Relaxed surfaces of PtNi2 (Immm)

Miller indices refer to the conventional cell with roughly a = 2.6 Å, b = 7.7 Å, c = 3.6 Å. A slab's termination, or an adsorbate's site, needn't be the most stable one. Unless it was free, the lattice is the bulk crystal's, which may come from another functional.

A (101) slab (8 Ni and 4 Pt atoms, net moment 7.6 μB), relaxed in RPBE:
12
Lattice="4.539 0 0 -2.2695 3.9526 0 0 0 20.7216" pbc="T T F"
Pt 4.521 0 7.111
Ni 2.222 1.343 7.17
Ni -0.047 2.61 7.17
Pt 2.926 0 9.281
Ni 0.657 1.345 9.292
Ni 2.926 2.607 9.292
Pt 1.364 0 11.441
Ni 3.634 1.345 11.43
Ni 1.365 2.607 11.43
Pt 4.309 0 13.611
Ni 2.069 1.343 13.552
Ni -0.201 2.61 13.552

A (101) slab with H added as an adsorbate (1 H, 24 Ni and 12 Pt atoms, net moment 21.7 μB), relaxed in RPBE with the first 18 atoms held:
37
Lattice="-6.8085 3.9526 0 -6.8085 -3.9526 0 0 0 20.7216" pbc="T T F"
Ni -4.586 -2.61 5.92
Ni -6.856 -1.343 5.92
Ni -2.317 -1.343 5.92
Pt -9.096 0 5.861
Pt -4.557 0 5.861
Pt -0.018 0 5.861
Ni -6.856 1.343 5.92
Ni -2.317 1.343 5.92
Ni -4.586 2.61 5.92
Ni -6.152 -2.607 8.042
Ni -8.421 -1.345 8.042
Ni -3.882 -1.345 8.042
Pt -10.691 0 8.031
Pt -6.152 0 8.031
Pt -1.613 0 8.031
Ni -8.421 1.345 8.042
Ni -3.882 1.345 8.042
Ni -6.152 2.607 8.042
Ni -7.71 -2.61 10.173
Ni -9.981 -1.345 10.174
Ni -5.437 -1.341 10.178
Pt -12.249 0.003 10.189
Pt -7.707 -0.001 10.186
Pt -3.175 -0.002 10.194
Ni -9.977 1.344 10.174
Ni -5.439 1.34 10.184
Ni -7.715 2.61 10.18
Ni -4.728 -2.632 12.318
Ni -2.449 -1.351 12.326
Ni -7.01 -1.348 12.297
Ni -7.005 1.348 12.294
Ni -2.449 1.351 12.293
Ni -4.729 2.62 12.294
Pt -9.286 -0.015 12.357
Pt -4.775 0.031 12.402
Pt -0.222 0 12.357
H -3.975 -1.339 13.233

A (101) slab with H added as an adsorbate (1 H, 24 Ni and 12 Pt atoms, net moment 21.7 μB), relaxed in RPBE with the first 18 atoms held:
37
Lattice="-6.8085 3.9526 0 -6.8085 -3.9526 0 0 0 20.7216" pbc="T T F"
Ni -4.586 -2.61 5.92
Ni -6.856 -1.343 5.92
Ni -2.317 -1.343 5.92
Pt -9.096 0 5.861
Pt -4.557 0 5.861
Pt -0.018 0 5.861
Ni -6.856 1.343 5.92
Ni -2.317 1.343 5.92
Ni -4.586 2.61 5.92
Ni -6.152 -2.607 8.042
Ni -8.421 -1.345 8.042
Ni -3.882 -1.345 8.042
Pt -10.691 0 8.031
Pt -6.152 0 8.031
Pt -1.613 0 8.031
Ni -8.421 1.345 8.042
Ni -3.882 1.345 8.042
Ni -6.152 2.607 8.042
Ni -7.718 -2.611 10.18
Ni -9.98 -1.347 10.181
Ni -5.444 -1.341 10.18
Pt -12.252 0 10.183
Pt -7.711 0 10.186
Pt -3.181 0 10.185
Ni -9.98 1.347 10.181
Ni -5.444 1.341 10.18
Ni -7.718 2.611 10.18
Ni -4.73 -2.628 12.295
Ni -7.005 -1.343 12.293
Ni -2.448 -1.331 12.331
Ni -7.005 1.343 12.293
Ni -2.448 1.331 12.331
Ni -4.73 2.628 12.295
Pt -9.291 0 12.357
Pt -4.776 0 12.407
Pt -0.198 0 12.359
H -3.249 0 13.26

A (101) slab with O added as an adsorbate (24 Ni, 1 O and 12 Pt atoms, net moment 22.1 μB), relaxed in RPBE with the first 18 atoms held:
37
Lattice="-6.8085 3.9526 0 -6.8085 -3.9526 0 0 0 20.7216" pbc="T T F"
Ni -4.586 -2.61 5.92
Ni -6.856 -1.343 5.92
Ni -2.317 -1.343 5.92
Pt -9.096 0 5.861
Pt -4.557 0 5.861
Pt -0.018 0 5.861
Ni -6.856 1.343 5.92
Ni -2.317 1.343 5.92
Ni -4.586 2.61 5.92
Ni -6.152 -2.607 8.042
Ni -8.421 -1.345 8.042
Ni -3.882 -1.345 8.042
Pt -10.691 0 8.031
Pt -6.152 0 8.031
Pt -1.613 0 8.031
Ni -8.421 1.345 8.042
Ni -3.882 1.345 8.042
Ni -6.152 2.607 8.042
Ni -7.714 -2.609 10.169
Ni -9.977 -1.332 10.2
Ni -5.437 -1.339 10.168
Pt -12.246 0 10.178
Pt -7.718 0.003 10.194
Pt -3.163 -0.015 10.199
Ni -9.971 1.334 10.18
Ni -5.452 1.342 10.19
Ni -7.705 2.602 10.175
Ni -4.756 -2.599 12.282
Ni -6.965 -1.363 12.277
Pt -0.187 0.044 12.35
Ni -2.462 1.338 12.285
Ni -4.725 2.603 12.281
Ni -2.464 -1.286 12.38
Pt -9.323 -0.076 12.44
Pt -4.76 0.006 12.35
Ni -6.971 1.343 12.405
O -8.464 1.454 13.514

A (101) slab with O added as an adsorbate (24 Ni, 1 O and 12 Pt atoms, net moment 22.5 μB), relaxed in RPBE with the first 18 atoms held:
37
Lattice="-6.8085 3.9526 0 -6.8085 -3.9526 0 0 0 20.7216" pbc="T T F"
Ni -4.586 -2.61 5.92
Ni -6.856 -1.343 5.92
Ni -2.317 -1.343 5.92
Pt -9.096 0 5.861
Pt -4.557 0 5.861
Pt -0.018 0 5.861
Ni -6.856 1.343 5.92
Ni -2.317 1.343 5.92
Ni -4.586 2.61 5.92
Ni -6.152 -2.607 8.042
Ni -8.421 -1.345 8.042
Ni -3.882 -1.345 8.042
Pt -10.691 0 8.031
Pt -6.152 0 8.031
Pt -1.613 0 8.031
Ni -8.421 1.345 8.042
Ni -3.882 1.345 8.042
Ni -6.152 2.607 8.042
Ni -7.705 -2.606 10.185
Ni -9.979 -1.342 10.159
Ni -5.433 -1.341 10.162
Pt -12.243 0.011 10.198
Pt -7.703 -0.016 10.198
Pt -3.181 0.008 10.197
Ni -9.984 1.347 10.177
Ni -5.437 1.336 10.188
Ni -7.709 2.606 10.153
Ni -2.436 -1.369 12.27
Pt -9.314 -0.006 12.346
Pt -0.259 -0.04 12.337
Ni -7.016 1.361 12.273
Ni -2.466 1.353 12.288
Ni -4.727 2.606 12.287
Ni -4.743 -2.652 12.422
Ni -7.039 -1.325 12.424
Pt -4.711 0.054 12.44
O -5.572 -1.447 13.562
